Relaxed surfaces of AlB2 (P6/mmm)

Miller indices refer to the conventional cell with roughly a = 3.0 Å, c = 3.3 Å. A slab's termination, or an adsorbate's site, needn't be the most stable one. Unless it was free, the lattice is the bulk crystal's, which may come from another functional.

A (0001) slab (5 Al and 10 B atoms), relaxed in PBEsol with the first 6 atoms held:
15
Lattice="2.9974 0 0 -1.4987 2.5958 0 0 0 28.6119" pbc="T T F"
B 1.499 0.865 11.857
B 0 1.731 11.857
Al 0 0 13.49
B 1.499 0.865 15.122
B 0 1.731 15.122
Al 0 0 16.755
Al 0 0 6.831
B 1.499 0.865 8.604
B 0 1.731 8.604
Al 0 0 10.196
B 1.499 0.865 18.344
B 0 1.731 18.344
Al 0 0 20.114
B 1.499 0.865 21.563
B 0 1.731 21.563
